Relaxed structures from a DFT study of the I2 stacking fault on (0001) in a random wurtzite Al0.667Sc0.333N alloy

They can include metastable forms and reference structures, such as a clean host or a free molecule. Learned potentials proposed many of the starting structures, and made any amorphous part.

The alloy (Al48N72Sc24), relaxed in r2SCAN:
144
Lattice="9.7976 -5.6566 0 0 11.3133 0 1.6329 -0.9428 15.237" pbc="T T T"
Sc 3.387 -1.937 0.079
Al 8.177 0.917 0.147
Sc 1.642 1.046 0.11
Sc 9.659 3.734 0.075
Al 8.076 -4.657 0.208
Al 6.564 -1.866 0.173
Al 9.807 -1.941 0.181
Al 4.941 0.977 0.179
Al 3.268 3.728 0.151
Al 6.5 3.865 0.166
Sc 1.638 6.478 0.158
Al 4.924 6.621 0.192
N 8.335 0.974 2.033
N 3.144 3.68 2.04
N 6.628 3.947 2.048
N 8.155 -4.659 2.149
N 9.947 -1.986 2.079
N 6.45 -1.891 2.066
N 4.762 0.865 2.096
N 4.886 6.774 2.092
N 1.584 1.012 2.169
N 9.667 3.678 2.154
N 3.332 9.323 2.163
N 1.675 6.555 2.263
Sc 6.583 1.943 2.535
Sc 8.243 -0.982 2.619
Sc 4.826 4.778 2.58
Al 9.801 -3.779 2.734
Al 6.5 -3.693 2.676
Al 4.87 -1.004 2.676
Al 3.202 1.871 2.672
Al 1.648 4.649 2.747
Al 8.196 4.778 2.71
Sc 1.598 10.32 2.689
Al 9.84 1.863 2.763
Al 3.271 7.538 2.786
N 6.518 -3.607 4.621
N 4.88 -1.078 4.608
N 3.173 1.913 4.568
N 6.687 2.013 4.623
N 8.296 4.747 4.635
N 9.804 -3.793 4.698
N 8.351 -0.991 4.729
N 9.829 1.868 4.709
N 1.631 4.679 4.685
N 4.74 4.816 4.651
N 3.229 7.527 4.737
N 1.522 10.255 4.81
Al 8.187 -2.827 5.22
Sc 6.574 0.003 5.197
Al 1.649 2.803 5.239
Al 8.253 2.924 5.224
Sc 6.504 5.7 5.217
Al 9.835 -5.656 5.331
Sc 3.236 -0.038 5.314
Al 9.878 0.011 5.273
Sc 4.884 2.865 5.276
Al 3.188 5.66 5.297
Al 4.848 8.454 5.292
Al 1.618 8.438 5.36
N 8.114 -2.845 7.113
N 8.155 3.081 7.136
N 9.923 0.089 7.202
N 1.838 2.711 7.164
N 3.221 5.591 7.219
N 9.959 -5.658 7.339
N 6.415 0.113 7.255
N 6.348 5.594 7.29
N 4.748 8.385 7.308
N 1.634 8.468 7.337
N 3.328 -0.03 7.42
N 4.911 2.824 7.379
Sc 9.884 -1.94 7.707
Sc 8.174 1.092 7.778
Al 9.796 3.787 7.804
Al 4.778 6.5 7.847
Al 1.696 6.569 7.842
Sc 8.087 6.563 7.847
Sc 6.492 -1.843 7.87
Al 1.768 0.943 7.903
Al 4.884 0.987 7.934
Al 3.306 3.746 7.863
Al 6.497 3.788 7.871
Al 3.231 9.43 7.918
N 9.836 -2.086 9.747
N 9.607 3.674 9.676
N 4.828 6.394 9.743
N 1.739 6.45 9.732
N 1.811 1.032 9.834
N 4.947 0.994 9.825
N 8.084 1.06 9.83
N 3.285 3.743 9.778
N 6.505 3.751 9.781
N 3.263 -1.759 9.858
N 7.941 6.669 9.93
N 6.685 -1.748 9.992
Sc 9.792 5.654 10.214
Sc 1.55 8.428 10.312
Sc 4.945 8.393 10.325
Al 8.231 -2.82 10.416
Sc 9.756 -0.076 10.366
Al 3.376 0.087 10.383
Al 6.551 0.143 10.416
Al 4.901 2.846 10.365
Al 1.697 2.859 10.361
Al 8.064 2.855 10.419
Al 3.267 5.551 10.39
Al 6.416 5.564 10.371
N 1.649 3.035 12.245
N 9.806 5.486 12.229
N 8.392 -2.776 12.283
N 3.454 0.106 12.304
N 6.589 0.247 12.295
N 4.885 2.873 12.286
N 8.091 2.856 12.349
N 6.365 5.505 12.254
N 3.22 5.625 12.326
N 9.732 0.005 12.447
N 4.949 8.294 12.385
N 1.44 8.367 12.417
Sc 6.638 -1.785 12.752
Sc 1.622 1.008 12.77
Sc 8.113 6.547 12.797
Sc 3.246 9.403 12.802
Al 4.995 1.058 12.879
Al 6.464 3.749 12.929
Al 9.686 3.743 12.902
Al 3.277 3.758 12.866
Al 1.58 6.519 12.899
Al 4.867 6.457 12.876
Al 9.867 -1.838 12.965
Al 8.17 1.029 12.971
N 4.998 6.444 14.742
N 11.243 -4.664 14.829
N 6.731 -1.76 14.818
N 11.35 0.807 14.755
N 5.09 1.019 14.766
N 3.264 3.537 14.753
N 9.6 3.917 14.779
N 8.125 -4.672 14.903
N 9.838 -1.904 14.903
N 8.198 1.011 14.94
N 6.494 3.792 14.891
N 3.263 9.421 14.863

The alloy (Al48N72Sc24), relaxed in r2SCAN:
144
Lattice="9.7976 -5.6566 0 0 11.3133 0 -1.6329 -0.9428 15.2445" pbc="T T T"
Sc 3.411 -1.927 0.063
Sc 1.655 1.069 0.132
Sc 9.643 3.734 0.094
Al 6.488 3.82 0.146
Sc 1.631 6.499 0.127
Al 6.579 -1.89 0.171
Al 8.153 0.914 0.155
Al 4.961 0.982 0.158
Al -0.015 3.73 0.154
Al 3.277 3.753 0.154
Al 4.928 6.599 0.193
Al 8.069 6.625 0.194
N 0.106 3.695 2.035
N 6.606 3.856 2.021
N 8.147 -4.726 2.124
N 6.48 -1.954 2.069
N 3.4 -1.941 2.142
N 4.785 0.873 2.063
N 8.296 0.968 2.056
N 3.152 3.742 2.056
N 4.889 6.742 2.102
N 1.629 1.061 2.214
N 1.662 6.62 2.224
N -0.148 9.348 2.185
Sc 1.625 -0.988 2.625
Sc 4.889 4.756 2.645
Al 6.528 -3.768 2.699
Al 4.95 -0.98 2.664
Sc 8.205 -0.987 2.681
Al -0.03 1.89 2.663
Al 3.27 1.928 2.672
Sc 6.548 1.894 2.656
Al 1.595 4.701 2.668
Al 8.126 4.714 2.728
Al 3.284 7.587 2.732
Al 0.01 7.529 2.773
N 5.094 -0.981 4.609
N -0.126 1.913 4.56
N 3.433 2.028 4.573
N 1.456 4.782 4.567
N 6.544 -3.789 4.669
N 1.615 -1.089 4.728
N 8.038 4.613 4.664
N 5.014 4.753 4.743
N -0.045 7.517 4.728
N 3.26 7.689 4.662
N 8.152 -0.965 4.801
N 6.556 1.882 4.794
Al 4.932 -2.809 5.187
Sc 3.328 0.01 5.174
Sc 1.609 2.845 5.237
Sc 3.202 5.686 5.237
Al 8.17 -2.853 5.264
Sc -0.055 -0.039 5.306
Al 6.594 0.015 5.301
Al 8.149 2.803 5.337
Al 4.971 2.919 5.274
Al -0.065 5.651 5.306
Al 6.576 5.666 5.312
Al 1.58 8.434 5.332
N 4.864 -2.822 7.086
N 8.373 -2.959 7.182
N 3.163 0.123 7.238
N 6.641 0.088 7.237
N 4.872 3.076 7.172
N -0.029 5.593 7.225
N 8.174 2.834 7.316
N 3.069 5.594 7.302
N 6.714 5.652 7.316
N 1.483 8.372 7.335
N 0.06 -0.033 7.412
N 1.643 2.824 7.352
Sc 6.63 -1.94 7.717
Al 8.231 0.922 7.83
Sc 4.903 1.094 7.802
Al 6.53 3.789 7.802
Sc 4.83 6.567 7.811
Al 8.306 -4.718 7.912
Sc 3.23 -1.837 7.856
Al 1.621 0.986 7.917
Al 0.043 3.743 7.862
Al 3.22 3.787 7.877
Al 1.512 6.501 7.874
Al -0.029 9.434 7.921
N 8.283 0.809 9.724
N 6.346 3.677 9.674
N 8.344 -4.63 9.842
N 6.575 -2.09 9.754
N 1.679 0.994 9.815
N 4.813 1.06 9.846
N 0.02 3.744 9.78
N 3.232 3.752 9.784
N 1.563 6.399 9.764
N 4.679 6.668 9.899
N 0 9.559 9.859
N 3.421 -1.748 9.981
Sc 6.524 5.656 10.217
Sc 6.498 -0.072 10.345
Sc 8.088 2.779 10.323
Sc 1.679 8.401 10.332
Al 4.965 -2.825 10.407
Al 8.232 -2.802 10.366
Al 0.112 0.086 10.39
Al 3.28 0.141 10.416
Al 1.634 2.844 10.369
Al 4.797 2.859 10.414
Al 0.001 5.554 10.398
Al 3.155 5.567 10.366
N 3.103 5.508 12.249
N 6.539 5.482 12.234
N 5.125 -2.785 12.273
N 8.184 -2.628 12.251
N 0.189 0.105 12.315
N 3.314 0.243 12.294
N 1.618 2.872 12.287
N 4.826 2.856 12.337
N -0.047 5.627 12.34
N 6.472 0.004 12.421
N 7.98 2.714 12.427
N 1.68 8.303 12.403
Sc 8.153 -4.654 12.781
Sc 3.38 -1.787 12.754
Sc 4.847 6.543 12.804
Sc -0.022 9.408 12.837
Al 6.597 -1.834 12.95
Al 8.102 0.864 12.905
Al 4.907 1.024 12.945
Al 1.73 1.062 12.889
Al 3.202 3.749 12.923
Al 6.417 3.736 12.902
Al 0.012 3.757 12.872
Al 1.607 6.46 12.879
N 1.745 6.446 14.748
N 7.976 -4.674 14.845
N 3.487 -1.765 14.819
N 8.06 0.812 14.764
N 1.828 1.032 14.78
N -0.005 3.542 14.761
N 6.323 3.892 14.776
N 6.56 -1.899 14.882
N 4.933 0.996 14.892
N 3.234 3.785 14.876
N 4.86 6.623 14.902
N -0.005 9.431 14.918

The alloy (Al48N72Sc24), relaxed in r2SCAN:
144
Lattice="9.7976 -5.6566 0 0 11.3133 0 0 1.8856 15.2412" pbc="T T T"
Sc 3.392 -1.913 0.068
Al 8.172 0.91 0.138
Sc 1.64 1.056 0.114
Sc 9.661 3.743 0.111
Sc 1.63 6.487 0.099
Al 6.561 -1.865 0.189
Al 9.78 -1.945 0.181
Al 4.95 0.99 0.152
Al 3.277 3.726 0.18
Al 6.509 3.836 0.159
Al 4.93 6.623 0.191
Al 8.077 6.634 0.189
N 8.337 0.953 2.024
N 6.651 3.885 2.04
N 6.438 -1.896 2.1
N 4.774 0.903 2.052
N 0.097 3.66 2.078
N 3.168 3.681 2.096
N 8.151 6.604 2.112
N 4.892 6.781 2.093
N 1.58 1.041 2.18
N 9.686 3.694 2.207
N 1.66 6.566 2.18
N 3.361 9.382 2.151
Sc 6.598 1.893 2.573
Sc 4.897 4.785 2.59
Al 9.753 -3.804 2.718
Sc 8.207 -0.982 2.689
Al 4.877 -0.913 2.682
Al 3.22 1.843 2.695
Al 1.615 4.658 2.674
Al 8.175 4.751 2.748
Al 0.042 7.511 2.747
Al 3.244 7.569 2.686
Al 6.545 7.582 2.671
Sc 1.624 10.358 2.724
N 4.895 -0.781 4.634
N 3.252 1.735 4.619
N 1.521 4.712 4.568
N 3.108 7.635 4.588
N 6.66 7.562 4.606
N 9.666 -3.885 4.667
N 6.72 1.841 4.692
N 8.18 4.716 4.695
N 5.03 4.837 4.667
N 0.003 7.511 4.69
N 8.18 -0.968 4.82
N 1.587 10.355 4.851
Al 6.553 0.014 5.24
Sc 4.94 2.822 5.211
Al 6.605 5.753 5.232
Sc 4.868 8.517 5.188
Al 8.2 -2.848 5.323
Al 3.223 -0.039 5.333
Sc 1.583 2.763 5.282
Al 8.245 2.849 5.254
Al 0.025 5.634 5.273
Al 9.766 5.625 5.348
Sc 3.225 5.694 5.278
Al 1.569 8.476 5.309
N 6.472 0.007 7.133
N 6.52 5.912 7.139
N 8.294 2.927 7.187
N 0.221 5.546 7.187
N 1.604 8.405 7.228
N 8.335 -2.847 7.322
N 3.125 -0.099 7.343
N 4.784 2.942 7.264
N 9.79 5.66 7.329
N 4.717 8.421 7.269
N 1.691 2.795 7.395
N 3.277 5.655 7.379
Sc 8.257 0.896 7.704
Sc 6.459 -1.917 7.827
Sc 6.543 3.923 7.779
Al 8.158 6.615 7.81
Al 0.073 9.402 7.826
Al 1.598 0.949 7.918
Sc 4.858 0.995 7.896
Al 0.136 3.769 7.897
Al 3.247 3.816 7.926
Al 1.68 6.574 7.883
Al 4.864 6.618 7.868
Al 3.153 9.325 7.855
N 8.207 0.746 9.745
N 7.97 6.504 9.679
N 0.116 9.281 9.721
N 3.311 3.824 9.821
N 0.176 3.858 9.83
N 6.45 3.888 9.83
N 1.655 6.572 9.794
N 4.871 6.581 9.78
N 3.201 9.219 9.752
N 6.31 -1.817 9.912
N 1.629 1.076 9.855
N 5.05 1.082 10.012
Sc 8.156 -2.831 10.217
Sc 3.307 -0.091 10.324
Sc 9.716 5.602 10.302
Al 6.601 0.005 10.41
Sc 8.129 2.756 10.358
Al 1.741 2.919 10.386
Al 4.915 2.975 10.418
Al 0.065 5.686 10.362
Al 3.27 5.675 10.37
Al 6.429 5.684 10.419
Al 1.637 8.38 10.4
Al 4.789 8.392 10.374
N 8.171 -3.002 12.232
N 0.018 5.86 12.248
N 6.761 0.045 12.275
N 1.819 2.938 12.304
N 4.952 3.078 12.296
N 3.255 5.703 12.291
N 6.456 5.684 12.346
N 4.738 8.334 12.259
N 1.588 8.452 12.346
N 3.312 -0.186 12.387
N 8.101 2.831 12.435
N 9.605 5.539 12.398
Sc 5.008 1.042 12.741
Sc 6.484 -1.937 12.808
Sc 9.785 -1.822 12.773
Sc 1.605 0.92 12.803
Al 9.736 3.7 12.897
Al 3.36 3.89 12.883
Al 1.645 6.576 12.876
Al 4.834 6.576 12.938
Al 8.055 6.563 12.897
Al 3.242 9.292 12.879
Al 8.231 0.988 12.958
Al 6.54 3.855 12.958
N 3.378 9.287 14.747
N 9.606 -1.842 14.829
N 5.106 1.073 14.813
N 9.699 3.656 14.753
N 3.454 3.855 14.769
N 1.629 6.35 14.775
N 7.97 6.727 14.771
N 6.498 -1.843 14.912
N 1.621 0.945 14.865
N 8.195 0.923 14.891
N 6.57 3.831 14.913
N 4.868 6.616 14.907

The alloy (Al48N72Sc24), relaxed in r2SCAN:
144
Lattice="9.7976 -5.6566 0 0 11.3133 0 -1.6329 0.9428 15.2137" pbc="T T T"
Sc 3.402 -1.939 0.081
Sc 9.647 3.738 0.104
Sc 1.627 6.486 0.148
Al 6.573 -1.874 0.201
Al 9.774 -1.918 0.19
Al 8.169 0.909 0.159
Al 4.953 0.971 0.242
Sc 1.622 1.075 0.198
Al 3.263 3.741 0.219
Al 6.512 3.839 0.176
Al 4.932 6.599 0.246
Al 8.075 6.641 0.212
N 8.341 0.97 2.039
N 6.687 3.906 2.039
N 8.17 -4.685 2.128
N 6.465 -1.931 2.094
N 0.086 3.718 2.068
N 3.132 3.712 2.144
N 3.37 9.302 2.146
N 4.786 0.85 2.197
N 1.65 6.586 2.223
N 4.906 6.723 2.175
N -0.123 9.357 2.179
N 1.557 1.055 2.286
Sc 6.629 1.936 2.599
Sc 4.922 4.709 2.623
Sc 1.639 10.314 2.645
Al 6.558 -3.744 2.69
Al 4.891 -1.07 2.721
Sc 8.188 -0.952 2.713
Al -0.065 1.95 2.734
Al 3.208 1.879 2.714
Al 1.564 4.705 2.724
Al 8.205 4.783 2.745
Al 3.255 7.521 2.749
Al 0.034 7.546 2.757
N 6.665 -3.727 4.593
N 4.894 -1.187 4.649
N 3.246 1.872 4.585
N -0.178 2.058 4.637
N 1.407 4.809 4.612
N 3.14 7.515 4.646
N 6.752 1.978 4.675
N 5.071 4.59 4.683
N 8.259 4.798 4.668
N 0.01 7.586 4.672
N 1.628 10.234 4.714
N 8.087 -0.854 4.814
Sc 4.976 0.894 5.074
Al 6.564 -1.958 5.25
Sc 1.518 0.954 5.171
Sc 3.181 3.822 5.17
Al 1.561 6.624 5.235
Sc 4.937 6.585 5.184
Al 3.21 9.336 5.235
Al 8.167 -4.662 5.264
Al 8.263 1.012 5.284
Al 6.71 3.792 5.254
Al -0.103 3.852 5.308
Al 0.015 9.428 5.276
N 6.627 -2.08 7.171
N 4.941 0.952 7.161
N 8.381 1.043 7.188
N -0.028 3.82 7.234
N 3.077 3.84 7.245
N 6.758 3.816 7.172
N 1.638 6.594 7.181
N 8.153 6.604 7.24
N 3.119 9.371 7.167
N 0.036 9.484 7.241
N 1.477 1.06 7.301
N 4.874 6.406 7.276
Sc 6.669 -0.062 7.708
Sc 4.907 2.947 7.744
Al 8.242 -2.85 7.827
Al -0.042 0.044 7.848
Sc 3.228 0.051 7.843
Al 8.287 2.841 7.8
Al 3.193 5.64 7.84
Al 6.55 5.605 7.783
Al 0.067 5.679 7.821
Al 1.575 8.429 7.787
Sc 4.821 8.418 7.829
Al 1.55 2.897 7.857
N 8.273 2.698 9.722
N 6.366 5.542 9.684
N 1.588 8.305 9.712
N 8.333 -2.76 9.791
N 6.58 -0.189 9.765
N -0.006 0.133 9.822
N 1.656 2.888 9.782
N 4.801 2.934 9.815
N 0.041 5.63 9.758
N 3.208 5.644 9.769
N 4.692 8.538 9.95
N 3.406 0.132 10.008
Sc 6.524 7.523 10.25
Al 8.242 -0.922 10.348
Al 4.969 -0.938 10.421
Sc 6.485 1.818 10.37
Al 0.103 1.971 10.385
Al 3.263 2.034 10.415
Al 1.63 4.724 10.386
Al 4.789 4.737 10.394
Sc 8.1 4.659 10.363
Al 0.014 7.447 10.37
Al 3.15 7.451 10.385
Sc 1.673 10.296 10.364
N 8.191 -0.74 12.238
N 5.121 -0.893 12.29
N 0.19 1.996 12.309
N 3.306 2.14 12.299
N 1.62 4.749 12.305
N 4.821 4.741 12.338
N 3.096 7.386 12.265
N 6.548 7.373 12.251
N -0.039 7.512 12.326
N 6.465 1.897 12.441
N 1.675 10.187 12.431
N 7.989 4.606 12.452
Sc 8.161 -2.757 12.785
Sc 3.38 0.109 12.759
Sc 4.842 8.432 12.8
Al 6.601 0.049 12.944
Al 8.112 2.749 12.897
Al 1.724 2.943 12.917
Al 0.015 5.64 12.869
Al 3.198 5.629 12.939
Al 6.415 5.623 12.898
Al 1.606 8.338 12.891
Sc -0.02 11.31 12.856
Al 4.896 2.914 12.961
N 8.071 2.699 14.748
N 7.976 -2.772 14.835
N 3.475 0.134 14.834
N 1.818 2.903 14.824
N -0.003 5.416 14.764
N 6.329 5.794 14.762
N 1.749 8.316 14.758
N 4.852 -2.798 14.91
N -0.004 0.023 14.923
N 6.558 -0.014 14.869
N 4.925 2.884 14.925
N 3.231 5.661 14.911

The alloy (Al48N72Sc24), relaxed in r2SCAN:
144
Lattice="9.7976 -5.6566 0 0 11.3133 0 0 -1.8856 15.2402" pbc="T T T"
Sc 3.397 -1.933 0.057
Al 8.166 0.913 0.145
Sc 9.648 3.736 0.104
Sc 1.628 6.487 0.13
Al 8.076 -4.679 0.214
Al 6.57 -1.875 0.196
Al 9.786 -1.92 0.183
Al 4.95 0.973 0.209
Sc 1.628 1.071 0.177
Al 3.27 3.744 0.191
Al 6.506 3.832 0.165
Al 4.929 6.603 0.24
N 8.333 0.974 2.026
N 6.665 3.886 2.03
N 8.167 -4.697 2.139
N 3.358 -1.992 2.121
N 6.46 -1.925 2.092
N 4.774 0.855 2.147
N 0.113 3.718 2.067
N 3.147 3.718 2.104
N 9.67 3.695 2.176
N 1.653 6.594 2.208
N 4.899 6.739 2.176
N 1.565 1.051 2.254
Sc 1.627 -0.995 2.646
Sc 6.606 1.91 2.598
Sc 4.916 4.723 2.623
Al 6.556 -3.735 2.696
Al 9.75 -3.716 2.72
Al 4.877 -1.045 2.694
Sc 8.202 -0.956 2.676
Al 3.21 1.89 2.681
Al 1.603 4.713 2.715
Al 8.183 4.749 2.738
Al 3.243 7.549 2.739
Al 0.03 7.537 2.751
N 3.242 1.899 4.544
N 6.676 -3.705 4.614
N 9.647 -3.625 4.623
N 4.878 -1.149 4.614
N 1.498 4.83 4.606
N 3.12 7.583 4.64
N 1.587 -1.075 4.721
N 6.719 1.909 4.682
N 5.074 4.652 4.684
N 8.204 4.724 4.66
N 0 7.562 4.669
N 8.154 -0.888 4.77
Sc 4.915 0.903 5.131
Al 8.186 -4.725 5.197
Al 6.56 -1.893 5.203
Al 9.786 -1.804 5.247
Sc 1.55 0.95 5.191
Sc 3.247 3.814 5.226
Al 1.579 6.653 5.247
Sc 4.902 6.657 5.179
Al 3.199 -1.919 5.257
Al 8.262 0.963 5.276
Al 6.632 3.724 5.259
Al 9.777 3.741 5.272
N 8.271 -4.871 7.128
N 6.536 -1.873 7.115
N 3.123 -1.773 7.199
N 4.731 1.004 7.219
N 8.374 0.98 7.188
N 6.528 3.576 7.186
N 0.202 3.849 7.156
N 9.773 3.766 7.248
N 1.665 6.653 7.224
N 1.606 0.992 7.315
N 3.278 3.771 7.318
N 4.74 6.586 7.28
Sc 8.269 -2.874 7.698
Al 0.065 -0.022 7.835
Al 3.195 0.062 7.837
Sc 6.54 0.105 7.765
Al 4.856 2.801 7.838
Al 8.176 2.775 7.777
Sc 6.47 5.584 7.806
Al 0.117 5.659 7.785
Al 1.6 8.537 7.813
Sc 4.852 -2.742 7.882
Al 1.685 2.844 7.866
Al 3.197 5.619 7.853
N 7.993 2.714 9.677
N 0.111 5.522 9.711
N 8.205 -3.015 9.76
N 3.301 0.046 9.771
N 0.15 0.062 9.806
N 6.443 0.095 9.834
N 1.66 2.803 9.794
N 4.863 2.809 9.771
N 3.211 5.486 9.767
N 1.646 8.624 9.788
N 6.335 5.698 9.932
N 5.045 -2.69 10.038
Sc 9.742 1.834 10.342
Sc 8.153 4.686 10.272
Al 6.603 -3.777 10.427
Sc 8.127 -1.014 10.389
Al 1.735 -0.856 10.377
Al 4.901 -0.794 10.437
Al 0.065 1.901 10.36
Al 3.268 1.894 10.381
Al 6.431 1.901 10.408
Al 1.641 4.62 10.397
Al 4.789 4.621 10.39
Sc 3.311 7.474 10.381
N 6.759 -3.735 12.298
N 1.821 -0.833 12.303
N 4.94 -0.688 12.314
N 3.257 1.921 12.303
N 6.459 1.91 12.348
N 0.02 2.083 12.251
N 8.179 4.54 12.274
N 4.735 4.559 12.272
N 1.589 4.684 12.346
N 9.621 1.774 12.435
N 3.304 7.364 12.448
N 8.1 -0.938 12.458
Sc 9.793 -5.589 12.8
Sc 5.017 -2.722 12.764
Sc 6.478 5.598 12.832
Al 9.743 -0.077 12.911
Al 3.355 0.115 12.918
Al 1.647 2.809 12.873
Al 4.835 2.801 12.945
Al 8.052 2.788 12.914
Al 3.24 5.511 12.899
Sc 1.606 8.482 12.863
Al 8.233 -2.787 12.965
Al 6.531 0.084 12.973
N 5.111 -2.7 14.838
N 9.702 -0.125 14.761
N 3.45 0.078 14.819
N 1.632 2.588 14.767
N 7.963 2.959 14.782
N 3.384 5.49 14.768
N 9.607 -5.603 14.857
N 8.194 -2.845 14.894
N 6.557 0.054 14.929
N 4.868 2.838 14.915
N 6.488 5.685 14.939
N 1.62 8.506 14.922

The alloy (Al48N72Sc24), relaxed in r2SCAN:
144
Lattice="9.7976 -5.6566 0 0 11.3133 0 1.6329 0.9428 15.2402" pbc="T T T"
Sc 3.4 -1.932 0.038
Sc 9.648 3.738 0.104
Sc 1.63 6.488 0.145
Al 6.574 -1.871 0.191
Al 9.78 -1.922 0.184
Al 8.163 0.911 0.155
Al 4.951 0.98 0.208
Sc 1.63 1.071 0.158
Al 3.264 3.743 0.194
Al 6.507 3.833 0.162
Al 4.933 6.609 0.227
Al 8.077 6.635 0.204
N 8.324 0.966 2.042
N 6.666 3.889 2.027
N 9.896 -1.952 2.073
N 6.464 -1.918 2.083
N 4.773 0.868 2.142
N 3.133 3.712 2.109
N 8.165 6.61 2.126
N 4.91 6.749 2.147
N 3.375 9.327 2.101
N 1.575 1.049 2.237
N 9.679 3.691 2.186
N 1.659 6.586 2.228
Sc 6.595 1.922 2.604
Sc 4.902 4.735 2.588
Sc 1.65 10.321 2.631
Al 9.751 -3.743 2.71
Al 4.886 -1.026 2.686
Sc 8.195 -0.968 2.7
Al 3.21 1.888 2.695
Al 9.825 1.872 2.749
Al 1.588 4.695 2.724
Al 8.185 4.748 2.736
Al 3.269 7.557 2.725
Al 6.558 7.584 2.684
N 9.647 -3.691 4.609
N 4.894 -1.109 4.603
N 3.243 1.896 4.573
N 5.027 4.675 4.632
N 1.456 4.797 4.624
N 3.165 7.591 4.616
N 6.677 7.622 4.596
N 9.795 1.882 4.671
N 6.694 1.965 4.692
N 8.213 4.72 4.661
N 1.656 10.237 4.704
N 8.132 -0.915 4.812
Al 6.517 -1.9 5.24
Al 9.751 -1.897 5.249
Sc 1.561 0.929 5.226
Sc 4.926 0.924 5.188
Al 9.836 3.736 5.222
Sc 3.233 3.827 5.234
Al 6.584 3.8 5.246
Al 1.62 6.65 5.191
Al 8.157 6.579 5.207
Sc 4.937 6.655 5.197
Al 8.213 0.966 5.253
Al 3.265 9.395 5.263
N 9.967 3.795 7.149
N 8.134 6.406 7.145
N 1.828 6.675 7.124
N 9.925 -2.059 7.162
N 6.366 -1.933 7.164
N 8.197 0.959 7.16
N 6.373 3.838 7.161
N 3.303 9.48 7.236
N 4.761 1.047 7.307
N 3.25 3.815 7.341
N 4.911 6.602 7.299
N 1.606 0.939 7.39
Sc 9.921 -0.052 7.716
Sc 8.097 -2.904 7.769
Sc 8.156 2.931 7.768
Al 6.479 5.627 7.821
Al 9.779 5.59 7.78
Al 4.837 8.445 7.831
Al 1.734 8.488 7.757
Al 3.233 0.042 7.883
Sc 6.511 0.042 7.877
Al 1.712 2.813 7.893
Al 4.85 2.898 7.858
Al 3.32 5.688 7.857
N 9.596 5.53 9.674
N 4.854 8.325 9.748
N 1.735 8.357 9.69
N 9.848 -0.182 9.774
N 4.941 2.891 9.787
N 8.064 2.924 9.836
N 3.292 5.648 9.787
N 6.487 5.636 9.756
N 7.966 -2.783 9.898
N 3.275 0.133 9.862
N 1.794 2.908 9.852
N 6.683 0.127 10.03
Sc 9.786 -3.803 10.251
Sc 1.557 10.318 10.347
Sc 4.948 -1.01 10.399
Al 8.245 -0.952 10.424
Sc 9.755 1.821 10.384
Al 3.377 1.981 10.403
Al 6.532 2.028 10.437
Al 1.705 4.747 10.377
Al 4.896 4.736 10.385
Al 8.046 4.726 10.411
Al 3.273 7.465 10.382
Al 6.425 7.451 10.376
N 9.807 -3.951 12.255
N 8.399 -0.911 12.294
N 3.457 2.003 12.323
N 6.573 2.137 12.314
N 4.887 4.758 12.306
N 1.658 4.923 12.262
N 6.368 7.389 12.26
N 3.221 7.522 12.336
N 8.083 4.738 12.35
N 1.446 10.254 12.438
N 4.946 -1.119 12.463
N 9.731 1.893 12.456
Sc 8.113 -2.889 12.825
Sc 3.235 -0.004 12.849
Sc 6.66 0.107 12.768
Sc 1.622 2.9 12.785
Al 4.992 2.95 12.919
Al 3.28 5.648 12.88
Al 6.465 5.633 12.947
Al 9.679 5.616 12.909
Al 4.873 8.338 12.897
Al 1.576 8.407 12.917
Al 9.868 0.046 12.965
Al 8.163 2.912 12.973
N 11.239 -2.773 14.846
N 6.748 0.135 14.836
N 11.335 2.7 14.77
N 5.086 2.912 14.816
N 3.262 5.422 14.775
N 9.595 5.788 14.777
N 5.013 8.313 14.763
N 8.124 -2.795 14.926
N 3.251 0.018 14.913
N 9.828 -0.013 14.892
N 8.193 2.884 14.929
N 6.498 5.668 14.918
